Relaxed structures from a DFT study of a regular O atom near the interface of amorphous HfO2 on amorphous InGaZnO4

They can include metastable forms and reference structures, such as a clean host or a free molecule. Learned potentials proposed many of the starting structures, and made any amorphous part.

A reaction's end (Ga20HHf40In20O160Zn20, charge +1), relaxed in r2SCAN:
261
Lattice="11 0 0 0 11 0 0 0 26.3517" pbc="T T T"
O 7.852 1.05 0.067
O 6.05 8.403 0.103
In 1.726 9.322 0.219
O 4.39 5.714 0.436
O 5.181 0.079 0.473
Ga 0.885 4.35 0.712
O 3.435 8.271 0.678
In 9.509 2.179 0.869
O 10.396 5.618 0.9
Zn 5.241 2.018 0.974
O 0.215 7.979 1.116
O 7.628 9.777 1.541
Zn 6.998 7.531 1.585
O 7.199 5.448 1.679
In 4.833 9.568 1.833
In 9.699 9.569 1.849
O 0.742 10.312 1.841
In 1.892 1.051 1.892
O 0.785 2.866 1.994
O 1.859 5.379 1.987
Zn 7.257 0.584 2.095
O 3.668 2.157 2.186
Ga 9.008 5.527 2.244
In 3.649 6.608 2.203
O 8.794 7.469 2.328
O 6.599 2.412 2.379
Ga 0.661 6.779 2.462
O 9.23 3.676 2.638
O 9.236 0.89 2.658
Zn 6.175 4.221 2.811
O 5.379 7.749 2.783
Zn 2.942 3.776 2.884
O 3.197 10.451 2.852
O 1.982 7.835 3.157
O 4.522 4.868 3.456
O 5.851 10.842 3.455
O 10.478 5.942 3.648
Ga 1.585 9.63 3.566
Zn 4.252 0.957 3.695
Zn 8.125 2.481 3.826
In 0.114 3.859 3.787
O 10.348 9.316 3.925
O 1.217 0.63 4.091
In 9.153 7.616 4.524
In 10.17 0.409 4.58
O 2.009 4.005 4.596
O 7.717 5.975 4.554
In 5.852 7.149 4.729
O 3.734 6.81 4.92
Ga 6.81 10.363 4.923
O 7.309 8.641 5.036
O 6.815 3.257 5.087
O 10.219 2.647 5.197
O 8.147 0.662 5.264
O 3.77 1.749 5.383
In 3.694 4.783 5.533
O 2.02 9.425 5.456
Ga 7.304 4.807 5.924
Ga 3.033 8.02 6.035
In 2.019 0.682 6.058
Zn 5.443 2.176 6.08
O 5.67 5.611 6.331
O 5.978 0.056 6.46
O 9.992 7.525 6.47
O 10.942 10.782 6.481
Zn 0.408 8.844 6.727
O 4.735 8.498 6.764
Ga 10.662 3.061 6.936
Ga 7.733 1.007 7.097
O 0.114 4.773 7.419
O 8.372 4.925 7.435
O 1.968 7.386 7.412
O 1.029 1.939 7.614
O 3.352 4.42 7.567
Ga 9.818 6.112 7.59
Ga 4.812 10.152 7.571
O 9.213 2.167 7.742
O 6.474 2.293 7.723
Zn 5.505 6.957 7.745
O 3.099 10.82 7.702
Zn 1.797 5.52 8.085
O 8.391 10.616 8.128
In 10.374 0.394 8.408
H 2.778 7.97 8.483
O 7.125 7.301 8.736
O 0.556 9.542 8.802
In 7.887 3.449 8.971
Zn 2.073 2.228 9.162
Ga 4.315 4.427 9.217
Ga 2.317 10.051 9.219
O 4.571 6.29 9.318
O 10.277 6.729 9.33
O 3.252 8.464 9.295
In 7.569 9.188 9.312
O 5.507 10.452 9.281
Zn 5.592 1.474 9.42
O 3.974 2.613 9.564
O 6.154 4.334 10.053
O 2.303 5.385 10.081
Ga 10.911 8.375 10.108
O 7.359 1.805 10.201
O 2.361 0.363 10.416
O 10.277 0.901 10.381
O 9.202 3.95 10.514
In 6.344 6.499 10.574
Ga 3.081 7.036 10.576
O 9.283 9.07 10.642
Ga 9.674 5.701 10.758
O 1.429 2.697 10.943
O 1.413 7.961 11.13
O 6.55 8.859 11.15
Ga 5.268 10.216 11.28
In 8.544 0.606 11.387
Zn 0.772 0.609 11.627
O 5.314 1.044 11.616
In 3.427 1.898 11.639
Ga 1.666 4.387 11.624
O 8.196 6.415 11.581
Zn 6.569 3.022 11.741
O 0.015 5.255 11.925
O 4.52 6.788 11.884
O 3.478 3.985 12.099
In 9.812 3.254 12.467
In 8.549 8.427 12.587
O 4.215 9.535 12.602
O 0.245 9.959 12.576
O 7.95 2.14 12.868
Ga 4.467 5.238 12.897
Ga 1.022 8.34 13
O 8.047 10.491 13.026
O 6.154 4.461 13.1
O 10.742 1.56 13.173
O 2.589 0.998 13.309
O 10.362 7.487 13.384
Zn 5.403 8.208 13.352
O 2 6.699 13.465
O 1.159 3.902 13.573
Zn 7.713 5.737 13.677
O 7.107 7.555 13.757
O 9.368 4.618 13.983
Zn 10.27 10.721 13.987
Hf 0.217 5.719 14.137
Zn 3.27 10.305 14.129
Hf 1.397 2.119 14.477
Hf 7.406 0.963 14.616
O 4.261 5.53 14.716
O 1.849 8.876 14.718
O 5.634 2.251 15.047
O 4.658 8.272 15.195
Hf 2.974 7.13 15.275
Hf 5.656 4.225 15.398
O 8.949 10.882 15.398
O 0.646 0.324 15.514
O 8.404 2.361 15.711
O 7.325 5.195 15.652
O 6.074 10.83 15.697
O 2.856 2.621 15.829
O 1.631 5.642 15.833
O 0.053 2.804 15.913
O 10.182 6.017 15.91
O 3.345 10.732 16.032
Hf 9.171 4.27 16.196
Hf 4.508 1.265 16.511
Hf 9.975 1.167 16.583
Hf 5.798 9.03 16.714
Hf 1.285 9.743 16.715
O 7.492 8.084 16.894
O 2.376 7.867 17.12
O 10.784 8.268 17.119
O 5.361 4.258 17.322
Hf 0.576 6.416 17.448
Hf 1.753 3.365 17.476
O 10.867 4.341 17.647
O 5.044 7.384 17.816
O 10.47 10.613 17.823
O 5.831 1.457 18.023
O 8.284 4.63 17.952
Hf 6.724 6.109 18.134
Hf 9.016 8.768 18.124
O 3.452 2.281 18.25
O 9.311 2 18.301
O 2.246 10.274 18.332
O 2.097 5.151 18.549
O 5.104 9.895 18.488
O 1.009 1.984 18.642
O 7.96 10.426 18.559
Hf 3.531 8.497 18.992
Hf 5.199 3.206 19.144
O 8.091 7.193 19.173
Hf 9.814 3.8 19.309
O 10.569 6.123 19.313
Hf 9.646 0.438 19.643
Hf 6.295 0.24 19.733
Hf 2.541 0.846 19.672
O 5.818 5.295 19.677
O 1.646 7.774 19.667
O 9.959 8.912 19.968
O 6.828 2.498 20.148
O 4.541 1.268 20.356
Hf 1.374 5.771 20.373
O 8.615 4.795 20.542
O 0.493 0.17 20.602
O 4.257 7.587 20.625
O 2.985 9.921 20.594
O 0.417 4.036 20.717
O 9.668 2.219 20.767
O 4.153 3.826 20.782
O 8.089 0.177 20.924
Hf 9.244 6.713 20.899
Hf 0.777 9.121 21.027
O 2.255 1.995 21.375
O 5.966 9.919 21.425
Hf 4.667 5.717 21.577
Hf 7.521 3.529 21.723
O 0.153 7.026 21.742
O 7.878 7.834 21.844
Hf 0.367 2.24 21.868
O 2.544 5.935 21.981
Hf 4.167 9.22 22.237
Hf 4.111 2.33 22.312
O 6.508 5.2 22.269
Hf 7.881 9.783 22.39
O 2.067 8.688 22.588
O 10.05 9.555 22.563
O 4.015 0.215 22.829
O 6.146 2.41 22.865
O 8.958 5.669 22.867
O 5.076 7.386 23.074
O 4.144 4.285 23.204
O 8.687 2.912 23.262
O 0.595 0.817 23.447
Hf 1.526 6.964 23.448
O 0.39 3.4 23.515
Hf 7.242 6.726 23.545
O 8.498 0.12 24.015
O 7.248 8.76 24.114
O 3.246 2.111 24.283
Hf 9.684 4.424 24.339
Hf 10.383 10.423 24.365
O 3.94 9.26 24.507
O 6.104 0.302 24.564
Hf 7.286 1.997 24.579
O 0.09 6.023 24.6
O 2.947 6.34 24.702
Hf 4.109 0.236 24.855
O 5.883 5.836 24.868
O 0.601 8.632 24.876
Hf 1.191 2.069 24.996
Hf 4.009 4.35 25.171
O 8.476 6.339 25.276
Hf 4.575 7.42 25.31
O 8.247 3.591 25.632
O 5.57 3.054 25.711
Hf 7.257 10.025 25.788
O 10.774 0.82 25.916
O 10.748 3.36 25.927
Hf 10.151 7.276 25.864
O 9.291 9.253 25.909
O 2.267 3.688 26.005
O 2.37 0.388 26.109
Zn 6.899 4.878 26.213

A reaction's end (Ga20HHf40In20O160Zn20, charge +1), relaxed in r2SCAN:
261
Lattice="11 0 0 0 11 0 0 0 26.3517" pbc="T T T"
O 7.851 1.034 0.053
O 6.04 8.407 0.103
In 1.717 9.323 0.219
O 4.382 5.714 0.443
O 5.16 0.09 0.47
Ga 0.898 4.343 0.722
O 3.423 8.269 0.679
In 9.501 2.187 0.846
O 10.411 5.628 0.911
Zn 5.222 2.026 0.977
O 0.197 7.998 1.112
O 7.627 9.772 1.534
Zn 6.987 7.532 1.585
O 7.19 5.452 1.67
In 4.816 9.572 1.82
In 9.695 9.59 1.841
In 1.901 1.042 1.901
O 0.742 10.316 1.854
Zn 7.251 0.603 2.036
O 0.807 2.865 2.015
O 1.849 5.377 2.004
O 3.672 2.143 2.212
Ga 8.997 5.527 2.226
In 3.632 6.607 2.209
O 6.621 2.446 2.333
O 8.793 7.473 2.31
Ga 0.638 6.779 2.444
O 9.251 0.88 2.606
O 9.234 3.681 2.628
Zn 6.145 4.237 2.803
O 5.362 7.755 2.781
Zn 2.932 3.76 2.908
O 3.193 10.42 2.901
O 1.955 7.838 3.144
O 5.851 10.871 3.381
O 4.497 4.875 3.461
O 10.46 5.956 3.649
Ga 1.554 9.616 3.584
Zn 4.236 0.933 3.725
Zn 8.098 2.498 3.798
In 0.107 3.888 3.782
O 10.334 9.341 3.951
O 1.241 0.604 4.12
In 10.179 0.475 4.534
O 7.68 6.004 4.534
In 9.131 7.616 4.493
O 1.991 3.994 4.617
In 5.809 7.192 4.733
Ga 6.854 10.396 4.817
O 3.67 6.813 4.912
O 7.311 8.667 4.995
O 6.776 3.268 5.05
O 8.167 0.708 5.204
O 10.199 2.675 5.181
O 3.743 1.754 5.396
O 1.872 9.324 5.524
In 3.66 4.8 5.553
Ga 7.267 4.816 5.875
In 2.004 0.73 6.104
Zn 5.434 2.179 6.072
Ga 3.017 8.03 6.051
O 5.979 0.111 6.297
O 5.64 5.62 6.305
O 9.999 7.524 6.453
O 10.913 10.93 6.485
Zn 0.181 9.02 6.611
O 4.76 8.49 6.663
Ga 10.614 3.067 6.927
Ga 7.744 0.994 7.06
O 0.051 4.79 7.4
O 8.334 4.92 7.385
Ga 4.878 10.166 7.429
O 1.012 2 7.626
O 3.319 4.397 7.577
Ga 9.74 6.131 7.594
O 2.3 7.217 7.615
O 3.124 10.714 7.649
O 6.468 2.248 7.711
Zn 5.619 6.987 7.697
O 9.186 2.195 7.768
O 8.471 10.606 8.042
H 3.133 7.098 8.134
Zn 1.7 5.314 8.206
In 10.391 0.438 8.475
O 7.226 7.292 8.672
O 0.597 9.474 8.708
In 7.791 3.479 8.921
O 5.735 10.412 9.008
Zn 2.051 2.265 9.187
Ga 4.248 4.52 9.247
O 4.455 6.47 9.172
Ga 2.362 9.989 9.206
O 10.269 6.663 9.322
In 7.554 9.226 9.254
Zn 5.502 1.375 9.442
O 3.955 2.666 9.583
O 6.091 4.523 9.966
Ga 10.893 8.34 10.025
O 3.613 8.89 9.98
O 2.406 5.359 10.128
O 2.112 0.447 10.24
O 7.152 1.986 10.296
O 10.085 0.938 10.43
In 6.327 6.621 10.54
O 8.995 3.976 10.596
Ga 3.12 7.13 10.583
O 9.28 9.048 10.569
Ga 9.629 5.694 10.788
O 1.363 2.734 10.966
O 1.371 7.905 11.052
O 6.468 8.772 11.06
Ga 4.886 9.81 11.102
O 5.043 0.63 11.296
In 8.293 0.667 11.376
Zn 0.655 0.61 11.581
In 3.4 1.825 11.589
O 8.182 6.46 11.599
Zn 6.781 3.359 11.712
Ga 1.711 4.383 11.683
O 4.534 6.713 11.823
O 0.001 5.2 11.899
O 3.499 3.895 12.183
In 9.863 3.23 12.462
In 8.606 8.454 12.538
O 0.252 9.935 12.551
O 4.211 9.371 12.783
O 7.931 2.17 12.897
Ga 4.47 5.228 12.884
Ga 1.046 8.319 12.957
O 8.039 10.491 13.013
O 6.2 4.549 13.122
O 10.771 1.547 13.196
O 2.613 0.977 13.305
O 2.015 6.685 13.418
O 10.386 7.471 13.352
Zn 5.554 8.309 13.534
O 1.161 3.902 13.594
Zn 7.763 5.802 13.723
O 7.236 7.637 13.832
O 9.383 4.608 13.982
Zn 10.281 10.712 13.965
Hf 0.221 5.72 14.132
Zn 3.271 10.302 14.156
Hf 1.429 2.103 14.474
Hf 7.416 0.966 14.629
O 4.27 5.531 14.706
O 1.839 8.848 14.723
O 5.651 2.258 15.055
Hf 2.989 7.14 15.256
O 4.71 8.226 15.335
Hf 5.666 4.235 15.401
O 8.966 10.878 15.381
O 0.665 0.307 15.51
O 8.425 2.354 15.722
O 7.341 5.198 15.67
O 6.085 10.825 15.716
O 2.878 2.618 15.833
O 1.645 5.665 15.812
O 0.087 2.786 15.922
O 10.195 6.011 15.91
O 3.339 10.737 16.05
Hf 9.186 4.263 16.198
Hf 4.521 1.261 16.515
Hf 9.996 1.153 16.575
Hf 1.301 9.729 16.715
Hf 5.847 9.04 16.791
O 7.518 8.037 16.921
O 2.402 7.852 17.125
O 10.804 8.254 17.128
O 5.371 4.269 17.327
Hf 0.6 6.407 17.444
Hf 1.762 3.345 17.477
O 10.882 4.332 17.646
O 10.476 10.598 17.819
O 5.091 7.402 17.911
O 5.846 1.462 18.028
O 8.304 4.612 17.961
Hf 6.746 6.103 18.148
Hf 9.039 8.746 18.134
O 9.327 1.98 18.299
O 3.464 2.269 18.254
O 2.246 10.256 18.346
O 2.11 5.137 18.546
O 5.093 9.918 18.525
O 7.949 10.392 18.548
O 1.021 1.97 18.648
Hf 3.541 8.489 19.007
Hf 5.208 3.206 19.146
O 8.115 7.176 19.195
Hf 9.826 3.782 19.306
O 10.585 6.115 19.316
Hf 9.662 0.418 19.639
Hf 6.303 0.246 19.743
Hf 2.553 0.833 19.674
O 5.839 5.278 19.694
O 1.66 7.76 19.675
O 9.975 8.919 19.972
O 6.834 2.49 20.153
O 4.55 1.265 20.365
Hf 1.385 5.756 20.371
O 0.503 0.164 20.607
O 8.636 4.777 20.551
O 2.986 9.913 20.608
O 0.427 4.022 20.719
O 4.26 7.584 20.653
O 9.681 2.2 20.763
O 4.154 3.822 20.783
O 8.102 0.162 20.914
Hf 9.259 6.694 20.91
Hf 0.794 9.114 21.029
O 2.263 1.986 21.375
O 5.975 9.917 21.439
Hf 4.672 5.708 21.582
Hf 7.522 3.529 21.723
O 0.165 7.017 21.746
O 7.889 7.82 21.849
Hf 0.375 2.226 21.865
O 2.549 5.922 21.985
Hf 4.174 9.213 22.246
Hf 4.113 2.322 22.312
O 6.513 5.195 22.281
Hf 7.888 9.771 22.383
O 2.075 8.678 22.598
O 10.06 9.547 22.563
O 4.018 0.211 22.832
O 6.148 2.401 22.865
O 8.964 5.661 22.875
O 5.084 7.38 23.091
O 4.15 4.277 23.207
O 8.687 2.909 23.26
O 0.607 0.809 23.449
Hf 1.53 6.953 23.445
O 0.391 3.389 23.517
Hf 7.245 6.718 23.552
O 8.499 0.119 24.001
O 7.258 8.751 24.113
O 3.247 2.106 24.287
Hf 9.693 4.416 24.337
Hf 10.386 10.419 24.357
O 3.938 9.255 24.514
O 6.103 0.29 24.562
Hf 7.289 1.982 24.567
O 0.093 6.019 24.603
O 2.949 6.327 24.704
Hf 4.107 0.23 24.857
O 5.885 5.828 24.88
O 0.6 8.63 24.875
Hf 1.195 2.066 24.998
Hf 4.011 4.347 25.173
O 8.478 6.329 25.283
Hf 4.572 7.412 25.314
O 8.261 3.571 25.638
O 5.575 3.055 25.712
Hf 7.26 10.012 25.778
O 10.771 0.824 25.91
O 10.761 3.367 25.935
Hf 10.148 7.277 25.858
O 9.291 9.255 25.899
O 2.279 3.676 26.018
O 2.367 0.384 26.119
Zn 6.897 4.85 26.212

A reaction's end (Ga20HHf40In20O160Zn20, charge +1), relaxed in r2SCAN:
261
Lattice="11 0 0 0 11 0 0 0 26.3517" pbc="T T T"
O 7.876 1.056 0.059
O 6.05 8.423 0.085
In 1.716 9.343 0.229
O 4.398 5.707 0.416
O 5.183 0.112 0.464
O 3.435 8.292 0.643
Ga 0.884 4.35 0.714
In 9.54 2.172 0.873
O 10.399 5.616 0.896
Zn 5.221 2.042 0.97
O 0.211 7.981 1.131
Zn 6.991 7.515 1.544
O 7.641 9.781 1.525
O 7.193 5.446 1.649
In 4.854 9.582 1.801
In 1.896 1.066 1.907
In 9.705 9.555 1.862
O 0.755 10.309 1.873
Zn 7.258 0.604 2.05
O 0.763 2.861 1.991
O 1.858 5.382 1.989
In 3.627 6.638 2.125
O 3.668 2.197 2.21
Ga 9.002 5.524 2.231
O 8.773 7.458 2.324
O 6.589 2.436 2.359
Ga 0.66 6.787 2.485
O 9.23 3.683 2.631
O 9.232 0.909 2.662
O 5.356 7.748 2.736
Zn 6.157 4.236 2.789
O 3.226 10.476 2.826
Zn 2.979 3.827 2.908
O 2.009 7.834 3.149
O 5.866 10.857 3.403
O 4.551 4.974 3.497
Ga 1.671 9.635 3.583
Zn 4.267 0.967 3.704
O 10.473 5.946 3.653
Zn 8.132 2.459 3.792
In 0.107 3.859 3.788
O 10.279 9.301 3.941
O 1.224 0.622 4.097
O 7.691 5.92 4.505
In 9.093 7.603 4.523
In 10.183 0.387 4.583
O 2.01 4.035 4.59
In 5.801 7.031 4.634
Ga 6.826 10.327 4.853
O 7.203 8.576 5.03
O 6.838 3.192 5.082
O 3.728 6.88 5.077
O 8.168 0.606 5.249
O 10.229 2.639 5.201
O 3.746 1.743 5.392
O 2.096 9.466 5.459
In 3.631 4.839 5.59
Ga 7.301 4.758 5.885
In 2.006 0.663 6.078
Zn 5.431 2.175 6.065
Ga 2.999 8.056 6.225
O 5.959 0.07 6.338
O 5.665 5.541 6.321
O 9.876 7.534 6.484
O 10.951 10.753 6.5
Zn 0.35 8.813 6.741
Ga 10.637 3.071 6.946
Ga 7.728 0.994 7.065
O 4.612 8.487 7.113
O 0.068 4.783 7.438
O 8.339 4.905 7.407
O 1.751 7.456 7.426
Ga 4.852 10.25 7.517
O 0.994 1.936 7.629
O 3.266 4.525 7.614
Ga 9.759 6.116 7.599
O 6.447 2.24 7.721
O 9.181 2.176 7.744
Zn 5.598 6.883 7.711
O 3.109 10.826 7.74
Zn 1.718 5.633 8.117
O 8.401 10.617 8.102
In 10.359 0.408 8.425
O 7.195 7.25 8.713
O 0.549 9.558 8.848
In 7.81 3.472 8.926
H 4.098 8.482 9.092
Zn 2.033 2.263 9.18
Ga 2.294 10.052 9.219
O 5.663 10.446 9.156
Ga 4.19 4.529 9.284
O 4.492 6.454 9.308
O 10.269 6.691 9.344
In 7.552 9.176 9.265
Zn 5.518 1.458 9.471
O 3.927 2.671 9.574
O 3.606 8.824 9.869
O 6.078 4.461 10.012
O 2.364 5.352 10.138
Ga 10.885 8.349 10.095
O 7.22 1.96 10.272
O 2.232 0.409 10.377
O 10.13 0.928 10.397
O 9.038 3.973 10.575
In 6.324 6.565 10.58
O 9.253 9.037 10.613
Ga 3.082 7.034 10.662
Ga 9.627 5.697 10.785
O 1.362 2.709 10.965
O 1.423 7.952 11.079
O 6.462 8.761 11.079
Ga 5.033 9.974 11.136
In 8.362 0.653 11.365
O 5.151 0.782 11.425
Zn 0.666 0.623 11.586
In 3.404 1.847 11.621
O 8.176 6.437 11.622
Zn 6.729 3.295 11.713
Ga 1.672 4.364 11.681
O 10.992 5.22 11.914
O 4.519 6.736 11.921
O 3.479 3.917 12.163
In 9.828 3.239 12.47
O 0.235 9.94 12.545
In 8.568 8.446 12.573
O 4.161 9.419 12.667
O 7.924 2.165 12.884
Ga 4.456 5.203 12.926
Ga 1.037 8.338 12.986
O 8.014 10.494 13.001
O 6.183 4.519 13.137
O 10.749 1.552 13.188
O 2.61 0.993 13.331
O 2.003 6.687 13.43
O 10.375 7.482 13.361
Zn 5.446 8.228 13.416
O 1.147 3.9 13.594
Zn 7.739 5.796 13.732
O 7.157 7.62 13.812
O 9.367 4.612 13.991
Zn 10.264 10.715 13.959
Hf 0.207 5.722 14.136
Zn 3.275 10.299 14.134
Hf 1.405 2.102 14.482
Hf 7.393 0.965 14.612
O 4.255 5.508 14.743
O 1.839 8.857 14.717
O 5.628 2.251 15.052
Hf 2.976 7.131 15.264
O 4.678 8.242 15.252
Hf 5.672 4.223 15.413
O 8.941 10.875 15.369
O 0.642 0.31 15.503
O 8.393 2.356 15.713
O 7.335 5.211 15.686
O 6.066 10.825 15.7
O 2.854 2.611 15.841
O 1.628 5.657 15.816
O 0.052 2.786 15.922
O 10.181 6.015 15.913
O 3.329 10.727 16.035
Hf 9.185 4.258 16.203
Hf 4.508 1.254 16.515
Hf 9.967 1.15 16.566
Hf 5.826 9.025 16.736
Hf 1.298 9.742 16.713
O 7.513 8.06 16.904
O 2.392 7.861 17.118
O 10.798 8.262 17.119
O 5.369 4.26 17.332
Hf 0.59 6.415 17.445
Hf 1.76 3.353 17.485
O 10.883 4.34 17.643
O 10.482 10.608 17.812
O 5.075 7.389 17.854
O 5.843 1.459 18.019
O 8.303 4.611 17.963
Hf 6.748 6.103 18.132
Hf 9.034 8.758 18.125
O 9.326 1.99 18.292
O 3.462 2.27 18.253
O 2.25 10.272 18.337
O 2.112 5.146 18.542
O 5.108 9.907 18.491
O 7.967 10.415 18.545
O 1.018 1.992 18.671
Hf 3.547 8.495 18.992
Hf 5.213 3.203 19.144
O 8.115 7.183 19.177
Hf 9.834 3.786 19.306
O 10.589 6.122 19.311
Hf 9.67 0.429 19.635
Hf 6.312 0.245 19.729
Hf 2.555 0.843 19.677
O 5.842 5.288 19.681
O 1.664 7.771 19.666
O 9.977 8.924 19.964
O 6.843 2.494 20.147
O 4.558 1.27 20.358
Hf 1.393 5.767 20.368
O 8.641 4.784 20.543
O 0.512 0.166 20.605
O 4.272 7.591 20.628
O 2.999 9.921 20.595
O 0.432 4.036 20.723
O 9.69 2.208 20.757
O 4.16 3.829 20.775
O 8.11 0.171 20.912
Hf 9.264 6.702 20.899
Hf 0.796 9.119 21.023
O 2.271 1.994 21.379
O 5.984 9.923 21.423
Hf 4.685 5.718 21.568
Hf 7.533 3.532 21.717
O 0.17 7.025 21.739
O 7.899 7.832 21.838
Hf 0.382 2.238 21.866
O 2.56 5.938 21.976
Hf 4.184 9.229 22.233
Hf 4.126 2.334 22.307
O 6.525 5.204 22.268
Hf 7.901 9.78 22.379
O 2.081 8.691 22.589
O 10.069 9.552 22.561
O 4.031 0.228 22.825
O 6.162 2.416 22.865
O 8.976 5.667 22.863
O 5.089 7.392 23.07
O 8.711 2.905 23.244
O 4.159 4.289 23.194
O 0.612 0.816 23.449
Hf 1.538 6.965 23.439
O 0.41 3.398 23.514
Hf 7.264 6.727 23.542
O 8.516 0.121 24.009
O 7.266 8.762 24.105
O 3.264 2.123 24.287
Hf 9.704 4.42 24.329
Hf 10.402 10.418 24.36
O 3.964 9.271 24.488
O 6.122 0.304 24.559
Hf 7.312 1.995 24.564
O 0.107 6.021 24.598
O 2.961 6.34 24.693
Hf 4.126 0.244 24.852
O 5.9 5.848 24.859
O 0.617 8.632 24.881
Hf 1.206 2.067 24.997
Hf 4.007 4.348 25.158
O 8.492 6.353 25.268
Hf 4.589 7.428 25.274
O 8.257 3.596 25.606
O 5.58 3.071 25.708
Hf 7.285 10.027 25.773
O 10.797 0.81 25.92
O 10.756 3.354 25.921
Hf 10.166 7.272 25.862
O 9.309 9.252 25.901
O 2.271 3.691 26.009
O 2.386 0.398 26.116
Zn 6.886 4.849 26.195
